Relaxed structures: Aem2 Bi2TeO5(100) on P63/mmc WS2(0001)

1 cell of Bi2TeO5(100) on 5 of WS2(0001), with [001] along [1-100]; the film is strained by −0.1% and −3.7% in the plane and +2.2% along its normal. The learned potential PET-MAD placed the film on the substrate, for up to three pairs of terminations. DFT then relaxed up to 6 Å on each side of the interface, with the rest of the substrate held and the rest of the film rigid, and the same atoms of each slab alone.

The interface (16 Bi, 40 O, 40 S, 8 Te and 20 W atoms), relaxed in r2SCAN+rVV10:
124
Lattice="0 5.4861 0 -7.9185 -2.7431 0 0 0 60.48" pbc="T T F"
S -6.334 -1.83 7.182
S -7.917 0.913 7.182
S -4.75 0.913 7.182
S -1.582 0.913 7.182
S -3.166 3.656 7.182
W -4.752 -0.916 8.743
W -6.335 1.827 8.743
W -3.168 1.827 8.743
W -0.001 1.827 8.743
W -1.584 4.57 8.743
S -6.335 -1.829 10.306
S -4.751 0.914 10.306
S -1.584 0.914 10.306
S -3.167 3.657 10.306
S 0 3.657 10.306
S -4.751 -0.914 13.358
S -6.335 1.829 13.358
S -3.167 1.829 13.358
S 0 1.829 13.358
S -1.584 4.572 13.358
W -6.335 -1.829 14.92
W -4.751 0.914 14.92
W -1.584 0.914 14.92
W -3.167 3.657 14.92
W 0 3.657 14.92
S -4.751 -0.914 16.482
S -6.335 1.829 16.482
S -3.167 1.829 16.482
S 0 1.829 16.482
S -1.584 4.572 16.482
S -6.335 -1.829 19.568
S -4.751 0.914 19.568
S -1.584 0.914 19.568
S -3.167 3.657 19.568
S 0 3.657 19.568
W -4.751 -0.914 21.13
W -6.335 1.829 21.13
W -3.167 1.829 21.13
W 0 1.829 21.13
W -1.584 4.572 21.13
S -6.335 -1.829 22.692
S -4.751 0.914 22.692
S -1.584 0.914 22.692
S -3.167 3.657 22.692
S 0 3.657 22.692
S -6.329 -0.027 25.763
S -3.167 -0.023 25.765
S -7.914 2.717 25.76
S -4.747 2.717 25.771
S -1.585 2.716 25.763
W -7.917 -0.94 27.321
W -4.747 -0.94 27.329
W -6.334 1.802 27.324
W -3.164 1.802 27.331
W -1.58 4.547 27.319
S -6.337 -0.031 28.875
S -3.156 -0.03 28.888
S -4.752 2.714 28.898
S -1.578 2.723 28.888
S -0.001 5.462 28.886
O -7.724 -0.903 31.709
O -4.752 0.044 31.675
Bi -6.723 1.133 32.025
Te -1.469 1.156 32.181
Te -3.991 3.943 32.292
O -0.997 4.836 32.357
O -5.459 2.922 32.82
O -3.631 -0.969 34.029
O -1.485 1.626 33.994
O -6.664 0.679 34.052
Bi -6.856 -1.274 34.996
Bi -4.207 1.191 35.214
Bi -1.454 4.062 35.252
O -5.372 -0.347 36.26
O -0.188 2.528 36.332
O -2.795 0.168 36.47
O -2.793 2.901 36.501
O -5.324 2.361 36.748
O -0.218 5.221 36.711
Bi -1.439 1.301 37.759
Bi -4.174 3.949 37.78
Bi -6.776 1.405 37.959
O -6.687 -2.159 38.955
O -1.968 -0.627 39.267
O -3.454 2.085 39.263
O -5.535 0.354 40.054
O -0.53 2.556 40.06
Te -4.033 1.182 40.8
Te -1.597 3.907 40.81
Bi -6.76 -1.486 40.93
O -0.25 5.005 41.541
O -4.859 2.681 41.603
O -4.849 -0.049 43.129
O -0.245 2.27 43.205
Bi -6.758 1.264 43.81
Te -1.595 1.171 43.926
Te -4.033 3.932 43.932
O -0.529 -0.179 44.679
O -5.542 3.113 44.67
O -3.46 -0.665 45.477
O -1.968 2.117 45.474
O -6.681 0.588 45.788
Bi -6.779 -1.331 46.784
Bi -4.173 1.204 46.959
Bi -1.444 4.045 46.994
O -5.325 -0.376 47.996
O -0.217 2.484 48.04
O -2.795 0.168 48.249
O -2.793 2.901 48.28
O -5.324 2.361 48.527
O -0.218 5.221 48.49
Bi -1.438 1.295 49.53
Bi -4.167 3.964 49.565
Bi -6.778 1.37 49.719
O -6.718 -2.204 50.785
O -2.085 -0.67 50.962
O -3.45 2.109 51.039
O -5.275 0.108 51.786
O -0.337 2.8 51.798
Te -4 1.217 52.592
Te -1.604 3.955 52.554
Bi -6.758 -1.566 52.743
O -0.512 5.272 53.317
O -5.062 2.549 53.363

The strained slab of Aem2 Bi2TeO5(100) alone (16 Bi, 40 O and 8 Te atoms), relaxed in r2SCAN+rVV10:
64
Lattice="0 5.4861 0 -7.9185 -2.7431 0 0 0 35.84" pbc="T T F"
O -4.74 -0.014 7.046
O -7.75 -0.918 7.061
Bi -6.708 1.074 7.424
Te -1.456 1.112 7.614
Te -3.997 3.902 7.721
O -0.95 4.804 7.796
O -5.476 2.899 8.252
O -3.627 -0.98 9.445
O -6.641 0.625 9.449
O -1.433 1.601 9.423
Bi -6.856 -1.308 10.428
Bi -4.21 1.162 10.653
Bi -1.45 4.037 10.691
O -5.371 -0.371 11.693
O -0.183 2.506 11.764
O -2.792 0.145 11.908
O -2.79 2.877 11.939
O -0.215 5.197 12.149
O -5.321 2.338 12.186
Bi -1.436 1.278 13.197
Bi -4.172 3.925 13.218
Bi -6.774 1.381 13.396
O -6.685 -2.182 14.392
O -1.966 -0.65 14.704
O -3.451 2.061 14.7
O -5.533 0.33 15.492
O -0.528 2.532 15.498
Te -4.031 1.159 16.238
Te -1.595 3.884 16.247
Bi -6.757 -1.509 16.367
O -4.857 2.658 17.04
O -0.248 4.981 16.978
O -4.846 -0.073 18.567
O -0.243 2.247 18.642
Bi -6.756 1.24 19.247
Te -1.593 1.147 19.364
Te -4.03 3.909 19.369
O -5.539 3.089 20.108
O -0.526 5.284 20.117
O -3.458 -0.688 20.915
O -1.965 2.094 20.911
O -6.679 0.565 21.225
Bi -6.776 -1.355 22.222
Bi -4.17 1.181 22.397
Bi -1.441 4.022 22.432
O -5.322 -0.4 23.433
O -0.214 2.461 23.478
O -2.792 0.145 23.686
O -2.79 2.877 23.718
O -0.215 5.197 23.927
O -5.321 2.338 23.965
Bi -1.435 1.272 24.967
Bi -4.164 3.94 25.002
Bi -6.776 1.347 25.156
O -6.715 -2.227 26.223
O -2.082 -0.693 26.399
O -3.448 2.086 26.476
O -5.272 0.084 27.223
O -0.335 2.777 27.235
Te -3.998 1.193 28.029
Te -1.602 3.932 27.991
Bi -6.755 -1.589 28.181
O -5.059 2.526 28.8
O -0.509 5.248 28.754
